Relaxed crystal structures

Sr2N (R-3m), relaxed in r2SCAN+rVV10:
{"group": "R-3m", "cell": {"a": 3.817, "c": 41.842}, "sites": [["Sr", "6c", 0, 0, 0.1157], ["Sr", "6c", 0, 0, 0.2828], ["N", "6c", 0, 0, 0.4165]]}

Cu2Se (R-3m), relaxed in r2SCAN+rVV10:
{"group": "R-3m", "cell": {"a": 4.073, "c": 20.594}, "sites": [["Cu", "6c", 0, 0, 0.0657], ["Cu", "6c", 0, 0, 0.3555], ["Se", "6c", 0, 0, 0.2379]]}

Ni2Se (R-3m), relaxed in r2SCAN+rVV10:
{"group": "R-3m", "cell": {"a": 3.871, "c": 20.929}, "sites": [["Ni", "6c", 0, 0, 0.0597], ["Ni", "6c", 0, 0, 0.3515], ["Se", "6c", 0, 0, 0.2382]]}

Cu2S (R-3m), relaxed in r2SCAN+rVV10:
{"group": "R-3m", "cell": {"a": 3.952, "c": 19.334}, "sites": [["Cu", "6c", 0, 0, 0.0884], ["Cu", "6c", 0, 0, 0.36], ["S", "6c", 0, 0, 0.2409]]}

NaBeN (R-3m), relaxed in r2SCAN+rVV10:
{"group": "R-3m", "cell": {"a": 3.011, "c": 27.144}, "sites": [["Na", "6c", 0, 0, 0.0984], ["Be", "6c", 0, 0, 0.3579], ["N", "6c", 0, 0, 0.2931]]}

Ni2Te (R-3m), relaxed in r2SCAN:
{"group": "R-3m", "cell": {"a": 3.992, "c": 23.698}, "sites": [["Ni", "6c", 0, 0, 0.0507], ["Ni", "6c", 0, 0, 0.351], ["Te", "6c", 0, 0, 0.2429]]}

Ni2Te (R-3m), relaxed in LDA:
{"group": "R-3m", "cell": {"a": 3.937, "c": 22.238}, "sites": [["Ni", "6c", 0, 0, 0.053], ["Ni", "6c", 0, 0, 0.3522], ["Te", "6c", 0, 0, 0.2385]]}
